Relaxed structures from a DFT study of interstitial H at the intrinsic stacking fault on (111) in InAs (F-43m)

They can include metastable forms, forms that only their symmetry keeps from distorting, and reference structures, such as a clean host or a free molecule. Many lattices were held, and may come from another functional. Learned potentials proposed many of the starting structures, and made any amorphous part.

A periodic cell with the fault and a point defect at one site (96 As, 1 H and 96 In atoms, charge +1), relaxed in r2SCAN:
193
Lattice="13.0058 -7.5089 0 0 15.0178 0 0 0 28.3332" pbc="T T T"
As 6.504 -3.756 2.647
As 10.839 -3.754 2.644
As 0.003 0.001 2.644
As 4.338 -0.001 2.64
As 8.672 0 2.646
As 2.169 3.754 2.644
As 6.506 3.753 2.641
As 10.84 3.755 2.647
As 0.001 7.509 2.645
As 4.336 7.506 2.643
As 8.677 7.511 2.64
As 2.169 11.257 2.639
In 8.673 -5.006 3.523
In 6.504 -1.252 3.521
In 10.841 -1.252 3.523
In 0.002 2.504 3.522
In 4.339 2.502 3.517
In 8.673 2.503 3.522
In 2.168 6.257 3.522
In 6.51 6.259 3.51
In 10.842 6.259 3.523
In 0.002 10.012 3.523
In 4.337 10.009 3.522
In 2.171 13.761 3.51
As 8.674 -5.006 6.181
As 6.504 -1.252 6.179
As 10.843 -1.253 6.183
As 0.004 2.499 6.18
As 4.341 2.501 6.174
As 8.672 2.503 6.179
As 2.173 6.257 6.18
As 6.518 6.261 6.165
As 10.845 6.258 6.18
As 0.002 10.01 6.181
As 4.339 10.006 6.18
As 2.172 13.752 6.165
In 2.175 1.235 7.03
In 4.354 5.01 7.031
In 10.84 -6.257 7.058
In 8.672 -2.502 7.054
In 6.507 1.25 7.056
In 10.839 1.252 7.054
In 0.007 5.003 7.051
In 8.678 5.007 7.054
In 2.17 8.76 7.058
In 6.508 8.757 7.056
In 0.005 12.513 7.056
In 4.339 12.509 7.053
As 10.838 -6.258 9.72
As 8.666 -2.497 9.713
As 2.176 1.217 9.686
As 6.505 1.25 9.715
As 10.83 1.253 9.714
As 0.005 5.003 9.722
As 4.368 5.016 9.687
As 8.681 5.009 9.712
As 2.169 8.761 9.719
As 6.507 8.754 9.715
As 0.007 12.514 9.715
As 4.337 12.504 9.711
In 2.199 3.735 10.475
In 10.832 -3.75 10.573
In 4.347 -0.015 10.595
In 8.668 0.002 10.61
In 13 0.003 10.574
In 6.521 3.753 10.595
In 10.846 3.757 10.595
In 4.337 7.51 10.596
In 8.673 7.507 10.608
In 2.17 11.263 10.608
In 6.504 11.256 10.594
In 0 15.016 10.596
As 2.501 3.558 13.147
As 10.761 -3.793 13.251
As 4.373 -0.042 13.261
As 8.677 -0.004 13.275
As 13.001 0.084 13.251
As 6.551 3.741 13.262
As 10.845 3.783 13.259
As 4.336 7.521 13.264
As 8.677 7.514 13.273
As 12.995 7.5 13.264
As 6.481 11.239 13.258
As 2.165 11.254 13.273
H 1.238 4.264 13.643
In 8.604 -2.505 14.17
In 2.19 1.112 14.194
In 6.512 1.245 14.175
In 10.807 1.308 14.171
In 8.689 5.018 14.172
In 4.46 5.056 14.198
In 10.841 8.733 14.21
In 2.192 8.77 14.211
In 6.511 8.753 14.175
In 0.008 12.509 14.175
In 4.334 12.487 14.172
In 12.506 -2.215 14.365
As 8.656 -2.499 16.829
As 2.163 1.231 16.837
As 6.499 1.253 16.831
As 10.828 1.261 16.83
As 4.348 5.02 16.84
As 8.668 5.009 16.83
As 13.002 5.005 16.832
As 6.502 8.763 16.832
As 4.331 12.513 16.83
As 12.979 -2.489 16.915
As 2.166 8.763 16.858
As 10.835 8.76 16.857
In 4.343 -0.007 17.726
In 8.664 0.004 17.722
In 2.196 3.736 17.692
In 6.512 3.751 17.728
In 10.833 3.763 17.725
In 4.34 7.522 17.738
In 8.66 7.505 17.728
In 12.998 7.498 17.738
In 2.165 11.274 17.728
In 6.494 11.263 17.726
In 10.794 -3.764 17.759
In 12.992 0.042 17.76
As 2.156 3.759 20.345
As 10.823 -3.754 20.398
As 4.331 0.001 20.372
As 8.664 0.003 20.37
As 12.997 0.01 20.399
As 6.499 3.756 20.374
As 10.832 3.758 20.372
As 4.335 7.511 20.381
As 8.665 7.51 20.376
As 13.003 7.507 20.381
As 2.163 11.266 20.376
As 6.496 11.265 20.373
In 4.326 2.507 21.247
In 13.003 -5.005 21.253
In 2.167 -1.251 21.262
In 6.499 -1.25 21.258
In 10.826 -1.245 21.268
In 8.667 2.504 21.258
In 13 2.517 21.269
In 2.166 6.258 21.253
In 6.501 6.257 21.262
In 10.831 6.258 21.262
In 4.33 10.016 21.262
In 8.654 10.009 21.27
As 6.5 -1.251 23.908
As 2.166 -1.25 23.911
As 10.833 -1.249 23.916
As 0 2.506 23.904
As 4.33 2.506 23.899
As 8.668 2.505 23.908
As 13.002 2.507 23.917
As 2.164 6.255 23.903
As 6.5 6.257 23.912
As 10.836 6.259 23.911
As 4.332 10.013 23.911
As 8.664 10.012 23.917
In 10.838 -6.254 24.788
In 4.333 -2.502 24.792
In 8.666 -2.501 24.795
In 13.003 -2.502 24.791
In 2.166 1.254 24.789
In 6.498 1.254 24.784
In 10.834 1.255 24.795
In 4.332 5.006 24.789
In 8.669 5.007 24.793
In 13.004 5.01 24.796
In 2.165 8.759 24.787
In 6.498 8.759 24.796
As 10.84 -6.255 27.44
As 4.335 -2.504 27.444
As 8.668 -2.502 27.446
As 2.167 1.253 27.441
As 6.502 1.252 27.437
As 10.837 1.253 27.447
As -0.001 5.006 27.443
As 4.334 5.004 27.441
As 8.671 5.006 27.444
As 2.167 8.757 27.439
As 6.501 8.76 27.447
As 0 12.516 27.447
In 6.502 -3.755 28.326
In 10.838 -3.753 28.323
In 0.001 0.002 28.323
In 4.336 0 28.319
In 8.669 0.001 28.324
In 2.167 3.755 28.323
In 6.503 3.754 28.32
In 10.838 3.756 28.325
In -0.001 7.509 28.323
In 4.334 7.507 28.322
In 8.674 7.511 28.319
In 2.168 11.26 28.319

A periodic cell with the fault and a point defect at one site (96 As, 1 H and 96 In atoms, charge +1), relaxed in r2SCAN:
193
Lattice="13.0058 -7.5089 0 0 15.0178 0 0 0 28.3332" pbc="T T T"
In 0.001 7.505 0
In 8.67 7.505 -0.002
In 6.503 11.26 -0.002
In 0 15.015 -0.002
As 6.503 -3.755 2.65
As 10.84 -3.754 2.648
As 0.001 0 2.65
As 4.335 -0.002 2.648
As 8.67 0 2.648
As 2.169 3.754 2.648
As 6.503 3.754 2.649
As 10.837 3.755 2.648
As 4.335 7.509 2.648
As 8.67 7.508 2.65
As 2.168 11.263 2.648
As 0.001 7.508 2.651
In 8.673 -5.005 3.527
In 2.168 -1.252 3.529
In 6.503 -1.252 3.529
In 10.838 -1.251 3.528
In 0.001 2.503 3.529
In 4.336 2.502 3.528
In 8.671 2.503 3.529
In 2.169 6.257 3.529
In 6.502 6.257 3.529
In 10.839 6.258 3.528
In -0.001 10.013 3.526
In 4.336 10.012 3.529
As 8.675 -4.999 6.181
As 2.167 -1.248 6.183
As 6.503 -1.248 6.183
As 10.837 -1.246 6.182
As 0.001 2.507 6.184
As 4.336 2.507 6.183
As 8.669 2.507 6.184
As 13.002 2.51 6.181
As 2.168 6.261 6.184
As 6.502 6.261 6.184
As 10.839 6.263 6.182
As 4.336 10.018 6.184
In 10.84 -6.252 7.062
In 4.335 -2.496 7.062
In 8.672 -2.497 7.062
In 2.169 1.255 7.06
In 6.503 1.254 7.061
In 10.837 1.257 7.061
In -0.001 5.011 7.057
In 4.335 5.009 7.063
In 8.673 5.012 7.057
In 2.164 8.768 7.053
In 6.508 8.767 7.053
In 0 12.521 7.062
As 10.84 -6.25 9.718
As 4.335 -2.489 9.72
As 8.672 -2.494 9.718
As 13 -2.494 9.713
As 2.168 1.255 9.717
As 6.502 1.255 9.717
As 10.836 1.259 9.718
As 4.335 5.007 9.721
As 8.676 5.014 9.713
As 13.004 5.016 9.719
As 2.159 8.774 9.709
As 6.512 8.774 9.709
In 6.502 -3.742 10.595
In 10.836 -3.748 10.6
In 0.001 0.008 10.605
In 4.335 0.013 10.612
In 8.67 0.008 10.604
In 13.003 0.007 10.596
In 2.156 3.757 10.591
In 6.514 3.758 10.59
In 10.84 3.76 10.6
In 4.335 7.525 10.555
In 8.674 7.516 10.596
In 2.168 11.277 10.595
As 4.334 7.582 13.227
As 6.504 -3.722 13.262
As 10.836 -3.743 13.266
As 0.003 0.021 13.272
As 4.334 0.021 13.281
As 8.667 0.02 13.271
As 12.997 0.011 13.265
As 2.159 3.767 13.258
As 6.509 3.766 13.258
As 10.838 3.766 13.267
As 8.676 7.52 13.265
As 2.165 11.295 13.262
In 4.334 5.078 14.006
In 8.675 -2.484 14.15
In 13.002 -2.492 14.145
In 8.671 5.017 14.145
In 12.999 5.025 14.149
In 2.153 8.791 14.112
In 6.515 8.792 14.111
In 10.84 -6.244 14.156
In 4.333 -2.484 14.158
In 2.167 1.268 14.175
In 6.502 1.266 14.172
In 10.834 1.266 14.157
H 4.317 3.295 16.124
As 4.335 4.709 16.701
As 4.334 -2.497 16.822
As 8.679 -2.522 16.814
As 12.971 -2.5 16.813
As 2.14 1.234 16.843
As 6.527 1.232 16.84
As 10.832 1.241 16.821
As 8.703 5.007 16.813
As 12.995 4.989 16.813
As 2.108 8.766 16.789
As 6.557 8.762 16.789
As 10.84 8.75 16.82
In 10.827 -3.776 17.723
In 6.507 -3.731 17.714
In 4.334 0.01 17.719
In 8.68 -0.032 17.718
In 12.97 -0.021 17.74
In 10.848 3.733 17.722
In 8.704 7.486 17.739
In 12.992 7.479 17.719
In 2.161 11.29 17.714
In 2.055 3.721 17.771
In 6.614 3.717 17.77
In 4.331 7.926 17.844
As 10.838 -3.763 20.371
As 4.334 -0.013 20.368
As 8.669 -0.015 20.368
As 12.988 0.003 20.381
As 2.157 3.739 20.403
As 6.51 3.739 20.402
As 10.835 3.746 20.371
As 4.333 7.471 20.41
As 8.686 7.511 20.38
As 13.004 7.493 20.369
As 2.167 11.252 20.365
As 6.5 11.252 20.365
In 8.672 -5.003 21.265
In 12.989 -5.029 21.273
In 6.501 -1.26 21.259
In 10.827 -1.265 21.269
In 4.334 2.481 21.265
In 8.684 2.48 21.273
In 13.002 2.507 21.265
In 2.122 6.241 21.27
In 6.546 6.241 21.269
In 10.847 6.243 21.269
In 4.334 10.019 21.274
In 2.167 13.758 21.259
As 13.003 -5.016 23.919
As 6.503 -1.261 23.908
As 10.838 -1.259 23.916
As 4.335 2.494 23.912
As 8.671 2.492 23.919
As 13.004 2.499 23.913
As 10.837 6.25 23.916
As 2.168 6.252 23.915
As 6.501 6.252 23.914
As 4.334 10.001 23.918
As 8.671 10.008 23.913
As 2.166 13.757 23.908
In 8.67 -2.508 24.8
In 2.167 1.242 24.798
In 6.502 1.241 24.797
In 10.84 1.244 24.802
In -0.001 4.997 24.799
In 4.335 4.996 24.796
In 8.671 4.998 24.799
In 2.161 8.755 24.8
In 6.508 8.755 24.8
In 10.835 8.753 24.802
In 0 12.51 24.801
In 4.335 12.511 24.795
As 8.67 -2.507 27.449
As 2.168 1.246 27.447
As 6.502 1.246 27.447
As 0.001 5.002 27.448
As 4.335 5.002 27.446
As 8.669 5.002 27.448
As 2.167 8.756 27.448
As 6.503 8.757 27.448
As 0 12.512 27.449
As 4.335 12.509 27.445
As 10.839 1.247 27.451
As 10.837 8.756 27.45
In 10.839 -3.757 28.329
In 4.335 -0.006 28.329
In 8.67 -0.003 28.33
In 2.168 3.749 28.329
In 6.502 3.75 28.33
In 10.838 3.751 28.329
In 4.335 7.505 28.329
In 2.167 11.26 28.33

A periodic cell with the fault and a point defect at one site (96 As, 1 H and 96 In atoms, charge +1), relaxed in r2SCAN:
193
Lattice="13.0058 -7.5089 0 0 15.0178 0 0 0 28.3332" pbc="T T T"
In 6.509 -3.751 0.004
In 10.836 -3.728 0.026
In 4.451 -0.049 0.031
In 8.685 -0.012 0
In 10.802 3.7 0
In 6.508 3.759 0.005
In 2.186 3.882 0.027
In 0.004 7.514 0.005
In 4.332 7.532 0
In 8.605 7.507 0
In 2.188 11.25 0.026
In 12.515 7.225 0.202
As 10.812 -3.747 2.666
As 4.333 -0.001 2.667
As 8.663 -0.001 2.652
As 13 -0.005 2.654
As 10.827 3.75 2.654
As 2.164 3.755 2.664
As 6.5 3.754 2.653
As 4.33 7.505 2.652
As 8.66 7.504 2.653
As 12.989 7.5 2.744
As 2.16 11.239 2.666
As 6.494 11.263 2.654
In 12.983 -4.969 3.546
In 4.338 2.507 3.546
In 8.661 2.497 3.547
In 6.493 6.254 3.546
In 8.651 10.004 3.55
In 2.187 13.729 3.547
In 6.506 -1.258 3.554
In 10.829 -1.241 3.551
In 12.987 2.492 3.55
In 10.793 6.233 3.597
In 2.163 6.265 3.553
In 4.339 10 3.551
As 13.002 -5.008 6.194
As 6.498 -1.254 6.2
As 10.832 -1.252 6.198
As 4.332 2.502 6.193
As 8.665 2.499 6.195
As 13 2.498 6.197
As 2.162 6.255 6.199
As 6.495 6.255 6.195
As 10.824 6.25 6.232
As 4.331 10.009 6.198
As 8.662 10.01 6.197
As 2.162 13.766 6.194
In 10.831 -6.252 7.084
In 8.666 -2.505 7.083
In 13 -2.504 7.082
In 6.499 1.249 7.082
In 10.832 1.25 7.085
In 2.167 1.252 7.078
In 4.33 5.004 7.082
In 8.65 4.995 7.094
In 2.164 8.758 7.082
In 6.497 8.757 7.085
In 0 12.507 7.084
In 4.33 12.511 7.082
As 10.836 -6.257 9.732
As 8.668 -2.504 9.731
As 13.003 -2.505 9.73
As 10.835 1.25 9.733
As 2.165 1.25 9.727
As 6.5 1.251 9.731
As 4.332 5.004 9.731
As 8.665 5.003 9.74
As 2.165 8.76 9.731
As 6.5 8.759 9.733
As -0.001 12.513 9.732
As 4.332 12.514 9.731
In 13.004 -7.509 10.617
In 10.836 -3.754 10.62
In 4.333 -0.001 10.617
In 8.667 -0.001 10.618
In 13.004 -0.001 10.617
In 2.165 3.753 10.616
In 6.497 3.752 10.624
In 10.837 3.753 10.618
In 4.332 7.507 10.618
In 8.668 7.509 10.618
In 2.167 11.262 10.62
In 6.501 11.263 10.618
As 6.503 -3.754 13.277
As 10.838 -3.754 13.279
As 0 0 13.276
As 4.334 0 13.276
As 8.67 0 13.276
As 2.167 3.754 13.276
As 6.502 3.754 13.281
As 10.84 3.754 13.276
As 0 7.509 13.277
As 4.335 7.509 13.276
As 8.671 7.511 13.276
As 2.168 11.263 13.279
In 10.838 -6.257 14.16
In 4.335 -2.503 14.161
In 8.669 -2.503 14.161
In 6.502 1.249 14.161
In 2.167 1.251 14.161
In 10.837 1.25 14.16
In 0 5.006 14.161
In 4.333 5.006 14.161
In 8.672 5.007 14.156
In 2.167 8.759 14.161
In 6.501 8.76 14.16
In 0 12.515 14.161
As 10.842 -6.256 16.822
As 4.339 -2.502 16.823
As 8.672 -2.501 16.823
As 2.171 1.253 16.823
As 6.506 1.252 16.822
As 10.841 1.252 16.822
As 0.003 5.008 16.823
As 4.337 5.008 16.822
As 8.679 5.01 16.817
As 2.17 8.761 16.822
As 6.505 8.762 16.822
As 0.004 12.517 16.822
In 6.507 -3.753 17.701
In 10.841 -3.752 17.696
In 0.004 0.002 17.699
In 4.339 0 17.699
In 8.674 0.002 17.7
In 2.17 3.757 17.699
In 6.511 3.759 17.685
In 10.843 3.755 17.696
In 0.003 7.511 17.701
In 4.338 7.511 17.7
In 8.673 7.512 17.696
In 2.171 11.264 17.696
As 6.522 3.767 20.339
As 6.507 -3.752 20.358
As 10.84 -3.748 20.352
As 0.004 0.003 20.357
As 4.34 0.003 20.356
As 8.674 0.003 20.357
As 2.172 3.759 20.356
As 10.845 3.754 20.353
As 0.003 7.512 20.358
As 4.339 7.512 20.357
As 8.673 7.516 20.352
As 2.173 11.263 20.353
In 8.676 -5.001 21.234
In 2.172 -1.253 21.224
In 6.508 -1.249 21.232
In 10.842 -1.247 21.233
In 0 2.509 21.223
In 4.357 2.517 21.203
In 8.677 2.506 21.231
In 2.171 6.262 21.233
In 6.508 6.264 21.23
In 10.839 6.258 21.218
In 0.006 10.015 21.234
In 4.34 10.015 21.234
As 8.678 -5 23.895
As 12.999 -4.993 23.888
As 6.511 -1.252 23.893
As 10.842 -1.247 23.893
As 4.38 2.531 23.858
As 8.678 2.506 23.89
As 10.821 6.249 23.88
As 2.17 6.268 23.893
As 6.508 6.266 23.889
As 0.007 10.017 23.895
As 4.34 10.016 23.893
As 2.174 13.758 23.889
In 2.199 1.272 24.637
In 12.991 5.019 24.744
In 10.841 8.744 24.745
In 4.349 -2.502 24.773
In 8.68 -2.499 24.779
In 6.519 1.247 24.771
In 10.844 1.257 24.77
In 0.006 5.02 24.773
In 4.339 5.025 24.77
In 8.659 5.001 24.783
In 2.175 8.769 24.779
In 6.509 8.766 24.769
As 2.498 1.445 27.297
As 8.671 -2.507 27.436
As 12.995 -2.495 27.433
As 10.841 1.224 27.427
As 6.544 1.262 27.43
As 12.994 4.925 27.416
As 4.367 5.042 27.43
As 8.671 5.007 27.439
As 2.162 8.765 27.436
As 6.48 8.78 27.427
As 10.762 8.793 27.417
As 4.335 12.502 27.433
H 1.229 0.735 27.775

A periodic cell with the fault and a point defect at one site (96 As, 1 H and 96 In atoms, charge +1), relaxed in r2SCAN:
193
Lattice="13.0058 -7.5089 0 0 15.0178 0 0 0 28.3332" pbc="T T T"
In 10.826 -3.769 0.003
In 4.335 0.015 0.001
In 12.973 -0.013 0.021
In 10.851 3.74 0.003
In 8.702 7.495 0.02
In 2.057 3.73 0.062
In 6.611 3.73 0.057
In 4.333 7.903 0.129
As 8.67 -0.011 2.648
As 2.169 11.256 2.647
As 6.502 11.255 2.647
As 0.002 15.008 2.649
As 10.839 -3.759 2.653
As 4.336 -0.01 2.65
As 12.991 0.004 2.662
As 2.159 3.742 2.693
As 6.512 3.741 2.689
As 10.838 3.749 2.653
As 4.336 7.476 2.7
As 8.686 7.513 2.662
In 8.672 -5 3.548
In 6.503 -1.257 3.542
In 10.828 -1.261 3.549
In 10.849 6.248 3.549
In 0 10.018 3.548
In 2.168 13.761 3.542
In 12.989 -5.025 3.559
In 4.336 2.482 3.552
In 8.688 2.483 3.557
In 2.126 6.245 3.557
In 6.547 6.244 3.555
In 4.336 10.024 3.559
As 8.672 -5.008 6.195
As 13.004 -5.014 6.204
As 6.504 -1.258 6.191
As 10.839 -1.256 6.197
As 4.336 2.496 6.198
As 8.674 2.495 6.202
As 2.169 6.254 6.201
As 6.503 6.254 6.2
As 10.839 6.253 6.196
As 0 10.01 6.195
As 4.336 10.004 6.202
As 2.168 13.76 6.191
In 4.336 -2.503 7.078
In 8.671 -2.506 7.082
In 13.004 -2.509 7.082
In 2.169 1.243 7.081
In 6.505 1.243 7.081
In 10.841 1.246 7.084
In 4.336 4.998 7.081
In 8.674 5.001 7.082
In 2.163 8.758 7.083
In 6.51 8.757 7.083
In 10.836 8.755 7.085
In 0.001 12.512 7.082
As 8.671 -2.504 9.73
As 2.168 1.248 9.73
As 6.503 1.248 9.729
As 10.84 1.249 9.732
As 0.001 5.004 9.731
As 4.336 5.004 9.729
As 8.67 5.004 9.73
As 2.168 8.759 9.731
As 6.504 8.759 9.731
As 10.837 8.758 9.732
As 0 12.514 9.73
As 4.336 12.512 9.727
In 6.504 -3.755 10.617
In 10.839 -3.756 10.617
In 0 -0.001 10.617
In 4.336 -0.003 10.616
In 8.671 -0.001 10.617
In 2.169 3.752 10.616
In 6.503 3.752 10.616
In 10.839 3.753 10.616
In 0.001 7.507 10.619
In 4.336 7.508 10.617
In 8.671 7.507 10.619
In 2.168 11.263 10.617
As 6.503 -3.754 13.276
As 10.837 -3.754 13.275
As -0.001 0 13.276
As 4.335 -0.001 13.275
As 8.67 0 13.275
As 2.167 3.754 13.275
As 6.502 3.754 13.275
As 10.838 3.755 13.275
As 0 7.509 13.278
As 4.335 7.509 13.276
As 8.67 7.509 13.278
As 2.167 11.263 13.275
In 10.838 -6.257 14.159
In 8.67 -2.503 14.16
In 2.167 1.251 14.159
In 6.502 1.251 14.158
In 10.836 1.252 14.158
In -0.001 5.005 14.159
In 4.334 5.006 14.159
In 8.669 5.005 14.159
In 13.004 5.006 14.16
In 2.167 8.761 14.16
In 6.501 8.761 14.16
In 4.334 12.514 14.159
As 10.84 -6.254 16.82
As 4.335 -2.503 16.82
As 8.671 -2.5 16.821
As 2.167 1.253 16.82
As 6.502 1.253 16.82
As 10.835 1.255 16.82
As -0.001 5.009 16.821
As 4.335 5.008 16.821
As 8.67 5.008 16.821
As 2.167 8.764 16.822
As 6.503 8.764 16.822
As -0.001 12.518 16.821
In 6.504 -3.75 17.699
In 10.838 -3.751 17.698
In 0 0.002 17.699
In 4.335 0 17.692
In 8.67 0.002 17.698
In 13.003 0.004 17.693
In 2.167 3.756 17.695
In 6.503 3.756 17.696
In 10.838 3.758 17.698
In 4.335 7.512 17.694
In 8.673 7.513 17.692
In 2.166 11.268 17.699
As 4.335 -0.003 20.347
As 12.997 0.009 20.349
As 8.677 7.517 20.348
As 6.506 -3.745 20.357
As 10.838 -3.749 20.355
As 0 0.005 20.356
As 8.669 0.005 20.355
As 2.167 3.756 20.351
As 6.502 3.756 20.352
As 10.837 3.76 20.355
As 4.334 7.516 20.352
As 2.164 11.273 20.356
In 8.671 -5 21.231
In 13.004 -5 21.231
In 2.167 -1.242 21.238
In 6.503 -1.242 21.237
In 10.835 -1.246 21.232
In 4.334 2.496 21.218
In 8.671 2.508 21.231
In 13.004 2.51 21.231
In 2.16 6.265 21.208
In 6.509 6.264 21.208
In 10.84 6.262 21.232
In 4.335 10.023 21.219
As 8.675 -4.993 23.892
As 13.001 -5.004 23.891
As 2.17 -1.228 23.898
As 6.5 -1.23 23.898
As 10.834 -1.243 23.891
As 4.336 2.52 23.874
As 8.674 2.505 23.891
As 13 2.517 23.892
As 2.135 6.279 23.871
As 6.536 6.28 23.871
As 10.841 6.266 23.891
As 4.334 10.04 23.881
In 4.337 5.061 24.651
In 2.173 8.782 24.734
In 6.496 8.782 24.734
In 10.835 -6.254 24.779
In 4.335 -2.478 24.779
In 8.665 -2.489 24.771
In 12.991 -2.507 24.769
In 2.168 1.276 24.785
In 6.503 1.274 24.784
In 10.84 1.256 24.778
In 8.686 5.002 24.77
In 0.006 12.529 24.771
H 4.32 3.38 26.833
As 4.336 -2.492 27.436
As 8.677 -2.512 27.428
As 12.973 -2.495 27.428
As 2.149 1.249 27.449
As 6.519 1.248 27.448
As 10.833 1.246 27.435
As 4.335 4.808 27.369
As 8.703 5.013 27.429
As 13 4.998 27.428
As 2.115 8.769 27.406
As 6.553 8.766 27.406
As 10.842 8.756 27.436
In 6.508 -3.728 28.329
In 8.675 -0.018 28.329
In 12.999 7.491 28.33
In 2.164 11.292 28.329

A periodic cell with the fault and a point defect at one site (96 As, 1 H and 96 In atoms, charge +1), relaxed in r2SCAN:
193
Lattice="13.0058 -7.5089 0 0 15.0178 0 0 0 28.3332" pbc="T T T"
In 10.85 -3.761 -0.001
In 10.82 3.747 0
In 4.331 7.529 0
H 4.316 0.044 1.526
As 8.679 0.01 2.646
As 13 0.003 2.648
As 2.152 3.765 2.65
As 6.51 3.765 2.648
As 8.664 7.513 2.647
As 12.985 7.519 2.648
As 2.162 11.251 2.647
As 6.499 11.253 2.647
As 10.834 -3.751 2.651
As 10.833 3.757 2.651
As 4.33 7.513 2.651
As 4.325 0.009 3.057
In 8.674 -5.009 3.543
In 10.843 -1.252 3.543
In 12.993 2.499 3.544
In 2.16 6.271 3.543
In 6.499 6.271 3.543
In 10.82 6.257 3.543
In 12.995 -4.999 3.552
In 6.598 -1.305 3.604
In 8.672 2.51 3.551
In 4.331 2.63 3.62
In 4.331 10.009 3.551
In 2.055 13.709 3.61
As 8.667 -5.003 6.194
As 12.996 -5 6.198
As 6.513 -1.256 6.24
As 10.834 -1.249 6.194
As 8.669 2.509 6.198
As 12.999 2.506 6.194
As 2.163 6.263 6.194
As 6.497 6.262 6.194
As 10.832 6.26 6.194
As 4.331 10.012 6.197
As 2.147 13.761 6.245
As 4.33 2.527 6.252
In 8.685 -2.51 7.106
In 13.002 -2.495 7.083
In 2.151 1.261 7.095
In 6.51 1.261 7.096
In 10.835 1.252 7.083
In 4.33 5.036 7.112
In 8.665 5.014 7.083
In 12.981 4.998 7.108
In 2.159 8.764 7.082
In 6.502 8.763 7.082
In 10.83 8.761 7.083
In 4.331 12.507 7.094
As 10.833 -6.255 9.732
As 4.331 -2.501 9.74
As 8.672 -2.503 9.749
As 13.001 -2.499 9.732
As 2.161 1.256 9.741
As 6.5 1.255 9.742
As 10.834 1.254 9.732
As 8.665 5.01 9.732
As 2.162 8.764 9.731
As 6.499 8.764 9.731
As 4.33 5.019 9.753
As 12.993 5.005 9.75
In 12.998 -7.505 10.625
In 6.5 -3.754 10.624
In 10.841 -3.755 10.628
In 4.331 0.003 10.623
In 8.67 0.003 10.625
In 13.002 0.003 10.621
In 2.161 3.761 10.625
In 6.5 3.761 10.624
In 10.826 3.753 10.629
In 4.331 7.523 10.63
In 8.666 7.512 10.621
In 2.162 11.265 10.624
As 13.001 -7.506 13.282
As 6.499 -3.753 13.282
As 10.837 -3.754 13.284
As 4.331 0.002 13.281
As 8.667 0.002 13.282
As 13.002 0.002 13.28
As 2.163 3.757 13.282
As 6.5 3.756 13.282
As 10.831 3.755 13.285
As 4.331 7.515 13.286
As 8.666 7.511 13.28
As 2.164 11.266 13.281
In 4.331 -2.501 14.165
In 8.667 -2.501 14.161
In 13.002 -2.5 14.166
In 2.163 1.253 14.165
In 6.499 1.253 14.165
In 10.834 1.252 14.167
In 4.331 5.008 14.161
In 8.665 5.009 14.167
In 13.001 5.008 14.161
In 2.161 8.764 14.167
In 6.5 8.763 14.167
In 10.833 8.761 14.167
As 10.834 -6.256 16.827
As 4.332 -2.502 16.826
As 8.666 -2.501 16.822
As 13.003 -2.501 16.826
As 2.164 1.253 16.826
As 6.5 1.253 16.826
As 10.835 1.253 16.826
As 4.332 5.006 16.821
As 8.667 5.008 16.827
As 13.004 5.009 16.821
As 2.164 8.762 16.827
As 6.5 8.762 16.827
In 13.003 -7.508 17.701
In 6.501 -3.752 17.701
In 10.833 -3.751 17.697
In 4.332 0.002 17.7
In 8.668 0.001 17.701
In 13.003 0.002 17.702
In 2.166 3.757 17.7
In 6.499 3.756 17.7
In 10.838 3.758 17.697
In 4.332 7.507 17.697
In 8.668 7.511 17.703
In 2.164 11.265 17.7
As 6.5 -3.754 20.356
As 10.827 -3.749 20.352
As 4.331 0.001 20.356
As 8.668 0 20.356
As 13.002 0.001 20.358
As 2.163 3.757 20.356
As 6.5 3.757 20.356
As 10.842 3.76 20.351
As 4.331 7.501 20.352
As 8.666 7.51 20.357
As 13.001 7.51 20.357
As 2.163 11.264 20.356
In 12.995 -5 21.216
In 6.5 -1.25 21.228
In 10.836 -1.249 21.235
In 4.332 2.505 21.228
In 8.675 2.508 21.215
In 13.003 2.503 21.234
In 2.162 6.259 21.234
In 6.501 6.259 21.235
In 10.833 6.26 21.234
In 4.332 10.005 21.215
In 8.667 10.011 21.235
In 2.163 13.767 21.229
As 12.974 -4.988 23.873
As 6.5 -1.251 23.889
As 10.837 -1.248 23.894
As 4.331 2.506 23.89
As 8.694 2.52 23.872
As 13.002 2.502 23.893
As 2.161 6.26 23.893
As 6.501 6.26 23.894
As 10.832 6.26 23.893
As 4.331 9.982 23.873
As 8.666 10.01 23.893
As 2.162 13.767 23.89
In 2.132 1.272 24.716
In 6.531 1.271 24.716
In 4.331 12.48 24.717
In 8.671 -2.504 24.761
In 13.003 -2.496 24.781
In 10.839 1.25 24.779
In 4.331 5.012 24.762
In 8.666 5.013 24.779
In 12.998 5.005 24.762
In 2.159 8.759 24.779
In 6.504 8.76 24.779
In 10.829 8.758 24.78
As 8.688 -2.513 27.421
As 2.096 1.292 27.395
As 6.568 1.294 27.393
As 10.834 1.25 27.437
As 0.001 5.007 27.439
As 4.331 5.032 27.422
As 8.664 5.008 27.438
As 12.98 4.997 27.421
As 2.162 8.765 27.438
As 6.501 8.764 27.437
As 10.836 8.76 27.438
As 4.332 12.436 27.395
In 4.334 0 27.723
In 6.542 -3.757 28.328
In 8.691 -0.032 28.327
In 13.002 0.001 28.328
In 2.183 3.792 28.33
In 6.481 3.795 28.328
In 8.667 7.511 28.327
In 12.979 7.477 28.329
In 2.121 11.262 28.327
